Relaxed structures: amorphous Sc29Hf27La27Al17 oxide

A learned potential made each cell by melting and quenching, and DFT then relaxed it at 0 K.

A cell of the glass, with its volume free (Al7Hf10La10O62Sc11), relaxed in r2SCAN+rVV10:
100
Lattice="11.1099 0 0 0 11.1099 0 0 0 11.1099" pbc="T T T"
La 3.094 6.753 0.02
Sc 5.865 3.923 0.14
O 4.67 8.504 0.322
O 9.504 9.662 0.303
O 2.859 0.469 0.365
O 9.604 4.694 0.45
O 10.316 7.295 0.603
Hf 6.58 0.823 0.665
O 1.977 8.817 0.82
Hf 8.391 6.174 0.871
Sc 0.998 1.262 1.043
Al 3.878 1.806 1.101
O 6.476 5.602 1.072
O 10.413 2.334 1.227
O 7.323 2.657 1.238
O 7.34 8.055 1.245
O 4.464 3.478 1.517
O 1.859 5.067 1.512
Al 8.39 9.355 1.631
Sc 3.716 9.911 1.616
Sc 0.08 8.868 1.695
O 4.935 0.603 1.966
O 4.058 6.324 2.14
O 7.389 10.718 2.069
O 0.297 10.972 2.219
O 2.478 2.178 2.338
La 10.918 4.481 2.4
Sc 5.869 7.14 2.53
Hf 3.31 4.6 2.751
O 8.965 5.893 2.806
La 9.259 0.876 2.923
O 9.477 9.245 2.946
O 4.633 8.79 3.038
O 2.869 10.793 3.463
O 0.803 8.475 3.558
O 9.855 2.899 3.793
Al 3.106 1.524 3.955
O 6.155 5.803 4.101
Sc 0.967 10.517 4.122
O 6.916 8.215 4.256
La 5.924 10.431 4.339
La 2.958 7.964 4.444
O 3.705 3.262 4.477
La 7.805 4.067 4.496
O 2.783 5.725 4.485
O 7.471 1.284 4.634
O 1.07 3.848 4.554
La 9.374 7.527 4.577
O 10.432 0.387 5.069
O 1.769 1.27 5.161
O 4.38 1.034 5.294
Hf 11.025 2.408 5.397
Al 6.256 6.998 5.402
Al 2.533 4.297 5.463
O 9.373 5.395 5.518
O 4.163 9.545 5.927
O 1.584 9.724 5.959
O 9.154 2.729 6.316
Sc 4.96 2.796 6.335
O 4.739 7.032 6.314
O 7.272 10.196 6.445
Hf 3.009 0.051 6.506
O 6.401 4.171 6.472
O 9.683 8.8 6.503
Hf 8.093 1.005 6.552
O 7.456 7.215 6.726
O 3.351 4.224 7.015
O 0.561 3.239 7.135
Sc 10.976 10.166 7.059
Al 8.063 8.839 7.233
O 6.468 1.566 7.521
La 9.781 4.722 7.677
Hf 4.248 8.404 7.706
O 1.444 0.427 7.841
O 9.661 0.428 7.81
O 3.94 2.003 7.979
O 3.972 10.43 8.293
La 6.37 5.559 8.358
Al 3.406 3.596 8.695
O 10.669 6.484 8.69
Hf 0.659 2.078 8.803
Sc 5.293 0.797 8.936
O 5.684 7.786 8.857
O 2.791 7.907 8.904
O 8.323 9.16 8.968
O 11.014 9.389 9.016
O 10.052 2.948 9.277
O 4.519 4.647 9.649
O 2.039 3.13 9.68
Sc 9.544 10.84 9.747
Hf 9.854 7.824 9.778
La 2.033 10.049 9.794
O 7.425 3.985 9.866
O 8.051 6.84 10.025
O 0.293 0.67 10.309
O 6.159 10.591 10.296
Sc 6.494 8.608 10.433
O 8.313 1 10.642
O 5.112 1.911 10.716
Hf 8.905 2.953 10.899

A cell of the glass, with its volume free (Al6Hf10La11O62Sc11), relaxed in r2SCAN+rVV10:
100
Lattice="11.0109 0 0 0 11.0109 0 0 0 11.0109" pbc="T T T"
O 4.668 3.263 0.111
Sc 6.72 10.662 0.08
O 7.833 1.253 0.436
O 7.667 3.842 0.449
O 4.958 0.633 0.479
O 8.169 6.469 0.613
O 3.076 6.801 0.723
O 3.179 9.419 0.893
O 2.381 2.231 1.025
Sc 1.419 8.062 0.999
O 10.626 0.539 1.073
O 5.942 7.83 1.148
O 10.768 3.238 1.39
La 5.937 5.186 1.378
O 10.064 8.713 1.597
La 2.27 4.73 1.727
Hf 8.053 8.218 1.664
O 0.536 6.36 1.824
La 9.548 5.074 1.94
Sc 4.258 1.857 2.006
O 7.232 10.067 1.99
Hf 4.154 8.042 2.165
Sc 0.743 1.805 2.324
La 8.176 1.058 2.741
O 4.277 3.618 2.901
O 2.101 8.448 2.954
O 4.286 6.275 3.121
O 2.651 0.936 3.26
O 8.355 7.254 3.34
O 6.013 1.476 3.357
O 7.061 4.862 3.395
O 1.358 3.518 3.718
O 4.46 9.152 3.83
La 10.789 7.833 3.902
O 10.356 1.483 3.965
Hf 2.656 10.126 4.144
O 8.909 10.129 4.099
O 10.356 5.488 4.276
Sc 5.174 4.831 4.367
O 0.671 10.001 4.391
Al 10.295 10.903 4.733
Sc 2.674 2.345 4.841
Sc 8.349 5.536 4.939
Al 5.843 1.789 5.071
La 7.193 8.928 5.058
Sc 1.144 5.008 5.242
O 8.731 3.445 5.259
O 6.102 6.595 5.437
O 3.252 4.218 5.479
O 4.249 1.285 5.551
O 1.517 6.969 5.643
O 5.915 3.45 5.655
O 9.05 7.388 5.771
Hf 10.312 2.44 5.954
O 1.304 1.674 6.095
La 4.023 7.867 6.094
O 2.762 9.974 6.136
O 7.008 1.106 6.295
O 10.024 0.365 6.389
O 5.498 9.578 6.356
O 0.16 4.087 6.713
Sc 7.498 3.31 6.959
O 7.836 5.311 7.023
Al 3.705 4.083 7.184
Al 6.313 6.154 7.157
Al 1.239 7.484 7.339
O 0.135 8.882 7.29
O 8.229 9.416 7.37
O 4.916 5.236 7.546
La 4.804 0.232 7.595
Hf 9.447 7.807 7.611
O 9.192 2.304 7.694
Hf 8.373 0.346 7.78
O 2.355 5.117 7.753
La 1.116 10.943 7.764
O 5.774 7.57 8.06
O 2.75 7.896 8.093
O 0.04 6.481 8.169
O 3.859 2.693 8.259
Hf 0.635 4.527 8.672
O 7.137 3.541 8.94
O 8.267 7.047 9.025
O 6.818 0.705 9.083
O 0.955 2.439 9.135
O 9.846 0.066 9.245
La 3.674 6.264 9.429
O 3.017 0.367 9.514
O 9.985 4.548 9.847
Sc 8.048 5.146 9.815
Hf 6.604 7.854 9.859
Hf 2.83 2.497 10.031
O 5.28 9.499 9.952
O 5.987 5.968 10.147
O 2.123 4.477 10.252
La 9.809 2.282 10.416
Sc 6.42 2.489 10.39
O 0.69 9.049 10.396
O 8.124 9.187 10.653
Al 3.913 10.4 10.702
Hf 10.124 9.963 10.976

A cell of the glass, with its volume free (Al7Hf11La10O64Sc11), relaxed in r2SCAN+rVV10:
103
Lattice="11.1736 0 0 0 11.1736 0 0 0 11.1736" pbc="T T T"
Al 9.301 5.448 0.216
Al 0.645 10.172 0.233
O 9.544 7.191 0.425
O 4.296 1.147 0.492
Sc 6.363 1.059 0.505
O 4.435 8.886 0.632
O 2.265 10.674 0.581
O 1.693 2.24 1.034
O 7.697 5.403 1.027
La 2.306 7.601 1.104
O 10.532 4.68 1.198
La 10.512 2.32 1.31
O 4.631 4.724 1.459
O 0.435 8.998 1.512
Sc 2.72 3.934 1.783
Hf 6.51 4.031 1.763
O 6.495 10.812 2.048
Sc 2.736 0.863 2.169
O 7.218 2.168 2.187
O 1.76 5.635 2.229
O 6.455 7.865 2.171
Hf 5.044 9.251 2.496
La 8.55 7.202 2.721
O 3.697 7.826 3.028
O 9.6 0.913 3.096
O 3.568 2.543 3.076
Hf 0.029 5.304 3.245
O 3.783 10.692 3.282
O 1.105 0.507 3.365
O 0.248 3.286 3.369
La 10.765 9.847 3.445
Hf 7.617 0.687 3.533
O 9.154 5.105 3.487
O 6.079 4.391 3.714
O 10.713 7.303 3.792
O 8.326 9.736 3.9
O 5.65 1.135 4.543
Sc 0.044 1.684 4.471
La 4.865 6.479 4.465
Hf 4.788 3.041 4.653
O 5.499 9.369 4.72
O 3.438 4.67 4.806
Al 4.553 10.94 4.817
O 8.103 2.165 4.978
O 7.34 7.011 4.99
O 0.759 5.338 5.189
La 8.069 4.509 5.347
Hf 7.288 8.975 5.471
O 10.975 9.525 5.646
O 10.159 0.897 6.087
O 1.221 2.356 6.1
O 5.992 3.854 6.144
Hf 2.057 4.227 6.207
O 7.403 10.884 6.244
La 11.105 7.339 6.311
O 3.836 11.055 6.396
O 3.818 2.726 6.504
Hf 8.26 1.411 6.795
O 4.999 6.737 6.829
Al 10.54 10.529 7.074
O 8.8 5.874 7.204
O 1.999 8.052 7.326
Sc 2.657 1.265 7.364
O 6.862 8.608 7.422
O 0.947 0.04 7.606
Sc 11.067 2.18 7.729
O 9.073 3.144 7.687
Al 5.35 3.202 7.669
O 0.202 4.294 7.683
O 2.743 5.272 7.785
Hf 6.863 6.595 7.94
O 10.144 8.966 7.915
O 6.589 1.83 8.002
La 5.616 10.621 7.97
Hf 3.609 7.207 8.248
Al 9.807 4.907 8.328
O 9.534 0.457 8.361
Sc 1.91 9.693 8.482
O 6.43 4.536 8.563
O 1.456 2.46 8.897
O 3.834 9.121 8.952
O 3.18 0.35 9.098
O 4.26 2.939 9.059
O 10.874 6.273 9.128
Sc 1.454 5.021 9.346
O 5.463 6.982 9.415
O 8.112 7.187 9.403
Sc 7.647 3.074 9.514
Hf 9.974 8.062 9.724
O 9.161 4.402 9.951
O 2.688 6.606 9.999
O 0.708 9.079 10.017
Al 9.279 0.118 10.097
Sc 2.815 2.126 10.328
La 4.715 4.881 10.304
O 6.009 10.661 10.27
O 8.816 9.643 10.426
O 8.248 1.426 10.648
Sc 3.969 10.511 10.697
O 2.556 4.141 10.848
La 6.793 8.414 10.914
O 10.739 0.332 11.089
O 6.337 3.163 11.076

A cell of the glass, with its volume free (Al6Hf10La11O62Sc11), relaxed in r2SCAN+rVV10:
100
Lattice="10.9231 0 0 0 10.9231 0 0 0 10.9231" pbc="T T T"
Sc 3.073 1.631 0.032
O 7.026 4.194 0.114
O 7.498 0.206 0.236
Hf 5.084 4.322 0.449
O 6.2 8.926 0.382
O 2.027 7.732 0.635
O 9.956 10.457 0.698
O 4.827 6.421 0.896
Hf 5.669 10.809 0.947
O 5.738 2.124 1.032
O 0.914 4.46 1.317
O 9.04 5.244 1.269
La 10.767 6.744 1.316
O 3.465 3.423 1.462
Al 3.398 7.188 1.607
Sc 2.009 9.712 1.644
O 8.879 8.392 1.735
O 3.745 0.708 1.805
La 10.122 2.499 2.04
La 7.229 6.526 1.954
O 3.715 8.808 2.317
O 0.829 0.259 2.546
Al 4.547 2.239 2.469
O 5.785 4.517 2.633
Hf 9.962 9.957 2.666
O 0.574 8.554 2.783
O 6.187 10.362 2.833
O 8.933 0.807 3.002
O 2.881 6.196 2.96
Hf 2.003 4.28 3.112
O 8.513 3.654 3.614
O 5.949 1.936 3.708
O 0.792 2.772 3.702
Al 6.77 3.52 3.706
O 0.11 5.545 3.684
O 5.9 7.572 3.696
O 3.419 2.798 3.806
Sc 1.939 1.113 4.019
Hf 4.839 9.357 3.957
O 8.418 6.439 4.121
Sc 7.457 0.309 4.254
Al 9.441 5.024 4.301
O 8.823 9.515 4.311
O 3.772 0.091 4.532
La 1.411 7.468 4.715
La 4.686 5.684 4.928
O 2.229 4.983 5.119
Hf 7.535 7.969 5.103
O 1.091 10.114 5.103
O 6.204 3.915 5.34
O 3.574 8.386 5.388
O 6.34 9.667 5.385
Sc 4.538 2.198 5.459
O 9.695 4.517 5.987
O 8.314 0.858 6.063
O 2.41 1.514 6.059
O 6.204 6.885 6.225
Sc 2.771 10.307 6.234
Sc 0.71 4.801 6.414
La 10.136 10.352 6.438
O 5.666 1.282 6.686
O 8.686 8.449 6.677
O 0.504 6.683 6.946
La 7.884 3.139 6.968
O 4.217 3.375 7.159
O 3.574 6.298 7.219
Sc 4.73 7.976 7.208
O 4.378 10.004 7.453
O 0.041 1.378 7.638
Al 1.673 2.012 7.567
La 6.909 10.476 7.687
O 1.526 3.746 8.041
O 1.607 9.647 7.976
La 8.846 6.825 8.294
O 6.415 8.252 8.407
Sc 4.821 1.846 8.451
Hf 3.639 4.765 8.461
O 2.759 1.223 8.713
O 8.243 4.656 8.688
O 6.86 1.934 8.835
O 8.9 10.18 8.958
La 1.411 7.497 9.104
Sc 3.331 10.094 9.171
O 3.877 8.123 9.304
O 5.206 5.476 9.5
La 0.1 0.241 9.717
O 4.145 3.175 9.893
O 2.327 5.376 9.907
O 10.395 5.438 9.916
Hf 5.665 7.416 10.044
O 10.264 8.191 10.044
O 4.745 0.345 10.056
Hf 0.864 4.076 10.252
O 7.729 7.091 10.419
Al 8.725 4.649 10.48
Sc 7.436 2.167 10.669
O 9.381 2.921 10.663
O 1.142 2.159 10.785
Hf 8.495 9.223 10.78
O 2.141 10.502 10.781

A cell of the glass, with its volume free (Al7Hf10La10O62Sc11), relaxed in r2SCAN+rVV10:
100
Lattice="11.0007 0 0 0 11.0007 0 0 0 11.0007" pbc="T T T"
La 3.603 0.971 0.2
Sc 7.769 10.825 0.314
O 7.607 8.843 0.352
O 0.484 8.905 0.368
O 0.387 2.111 0.521
La 4.081 4.886 0.494
Sc 0.215 0.09 0.702
O 7.502 1.945 0.702
Hf 9.364 2.787 0.745
Hf 7.858 5.905 0.74
O 5.045 2.805 0.891
O 3.55 7.868 1.106
O 2.302 10.287 1.178
Al 0.638 5.208 1.317
O 9.361 0.684 1.524
O 2.151 4.314 1.512
O 6.044 5.952 1.53
Al 1.81 8.307 1.504
O 5.921 0.058 1.55
O 9.298 7.101 1.552
Al 6.162 1.808 1.864
O 0.905 6.798 1.957
O 10.591 3.928 2.086
O 8.179 4.415 2.151
Sc 1.382 2.74 2.605
La 5.636 8.697 2.644
O 3.122 1.489 2.672
O 0.566 0.763 2.805
O 1.225 8.92 3.105
Sc 6.374 4.662 3.235
Hf 2.318 10.654 3.19
O 6.427 2.487 3.449
Hf 10.471 7.627 3.407
Sc 9.739 0.63 3.522
Al 9.331 4.233 3.509
O 4.47 4.33 3.708
O 9.651 9.67 3.715
O 3.888 9.524 3.81
O 10.318 5.606 3.982
O 9.389 2.546 4.121
O 8.52 7.571 4.311
O 5.965 6.449 4.354
O 1.686 3.231 4.484
O 6.721 9.651 4.453
O 2.498 6.361 4.607
La 3.941 2.356 4.778
O 7.82 4.492 4.759
Al 8.406 9.25 4.918
Hf 4.239 5.757 5.153
O 1.857 10.987 5.159
O 0.174 7.859 5.251
Sc 7.641 2.452 5.365
O 8.277 0.343 5.548
Sc 7.721 6.336 5.642
La 0.768 5.071 5.7
La 2.443 8.436 5.683
Al 6.489 10.814 5.743
O 5.827 1.411 5.873
O 4.05 4.322 6.596
O 4.204 7.144 6.649
O 9.531 6.052 6.704
O 8.521 8.893 6.726
Hf 1.499 0.474 6.992
Sc 10.32 7.895 7.01
O 5.81 9.96 7.123
O 3.113 1.653 7.152
O 8.058 2.765 7.35
O 1.263 6.904 7.282
O 6.806 6.339 7.483
O 0.11 9.909 7.488
O 0.102 1.72 7.572
O 2.626 9.948 7.811
La 9.175 0.449 7.938
Sc 4.914 6 8.148
Sc 4.423 10.882 8.146
O 0.525 4.355 8.202
Hf 3.692 3.244 8.396
La 9.101 4.753 8.493
La 6.89 8.51 8.726
O 4.735 1.602 9.11
O 5.339 4.199 9.124
O 3.099 5.263 9.135
Hf 1.288 6.072 9.09
O 10.697 7.768 9.118
Hf 1.073 9.374 9.253
O 7.282 0.104 9.381
Sc 0.609 2.484 9.47
La 6.827 2.497 9.497
O 5.157 7.213 9.745
O 2.348 7.861 9.723
O 1.235 0.323 9.765
O 9.543 2.347 9.762
O 2.546 2.821 9.946
O 8.382 6.797 9.931
O 4.428 9.891 9.917
O 9.695 10.188 10.223
Al 3.922 8.274 10.41
O 0.128 5.367 10.645
O 8.203 4.271 10.658
Hf 9.578 8.214 10.845

A cell of the glass, with its volume free (Al6Hf11La10O64Sc12), relaxed in r2SCAN+rVV10:
103
Lattice="11.0077 0 0 0 11.0077 0 0 0 11.0077" pbc="T T T"
O 7.687 7.326 0.003
Sc 1.273 9.746 0.04
O 8.684 1.167 0.221
O 4.703 7.03 0.436
O 2.37 8.011 0.621
O 7.718 4.381 0.821
O 10.335 9.178 0.845
Hf 6.78 0.478 0.886
O 1.114 4.759 1.032
O 4.721 0.763 1.096
Hf 6.194 8.161 1.069
La 1.669 2.382 1.182
La 5.415 3.442 1.26
O 9.851 6.354 1.639
O 1.533 0.011 1.682
O 10.223 2.955 1.683
Al 8.249 5.617 1.94
La 10.111 0.396 2.005
Sc 3.192 7.167 2.247
O 6.603 9.86 2.179
O 6.971 1.879 2.329
O 7.07 6.799 2.509
O 3.53 2.732 2.551
Hf 0.025 4.735 2.69
O 4.598 5.241 2.829
La 3.628 10.701 2.848
O 4.889 8.176 2.905
O 2.02 5.771 3.152
O 8.849 4.654 3.323
La 10.295 8.148 3.268
O 1.16 3.249 3.479
O 8.699 10.02 3.479
O 2.128 8.347 3.729
Hf 3.13 4.147 3.909
O 0.088 10.174 3.949
Hf 5.674 6.502 4.051
Hf 6.845 9.558 4.243
O 10.852 6.043 4.337
O 9.604 1.328 4.387
La 7.781 2.652 4.364
O 5.599 11.005 4.569
O 2.526 0.56 4.787
O 8.586 7.51 4.859
O 6.697 5.013 5.031
Hf 1.761 6.761 5.031
Al 9.625 10.64 4.985
O 3.909 6.436 5.067
Sc 8.994 5.554 5.199
O 4.375 3.387 5.32
Sc 1.467 9.868 5.406
O 1.823 4.627 5.538
O 6.112 8 5.479
La 0.513 2.178 5.551
O 9.601 3.754 5.907
O 0.468 8.096 5.905
O 8.186 9.946 5.908
La 4.325 1.103 6.284
Al 5.682 4.147 6.257
O 10.832 10.864 6.32
O 3.279 9.166 6.439
O 6.683 2.674 6.513
Hf 8.034 8.004 6.791
Sc 4.363 7.389 6.94
O 2.324 6.674 7.092
Al 1.816 4.997 7.242
O 8.418 5.985 7.191
O 5.131 5.25 7.538
O 2.332 0.671 7.719
O 10.712 2.163 7.775
O 2.285 3.481 7.889
Sc 9.702 4.065 7.895
O 0.251 5.373 7.933
Sc 0.339 7.575 7.957
O 6.498 8.177 8.119
O 9.456 8.412 8.187
O 4.827 2.308 8.326
Hf 2.966 9.776 8.382
O 4.913 10.671 8.366
O 7.583 0.003 8.51
Sc 6.834 1.908 8.472
La 9.928 10.78 8.478
O 1.04 9.331 8.707
O 3.818 7.985 8.891
Al 6.353 9.779 8.894
Hf 1.348 1.968 8.958
O 8.204 3.258 9.037
Sc 3.998 4.051 9.007
La 7.099 5.701 9.404
O 2.715 5.565 9.736
Sc 4.337 0.967 10.036
O 0.402 7.21 9.971
O 0.074 3.244 10.076
O 9.499 5.283 10.062
O 0.475 0.576 10.194
Sc 0.693 5.239 10.157
O 2.986 2.505 10.269
O 5.407 4.485 10.269
Al 3.315 7.122 10.336
O 3.032 10.455 10.295
O 6.21 1.742 10.416
O 6.288 9.723 10.663
Hf 9.175 3.203 10.95
Sc 9.712 7.446 10.881
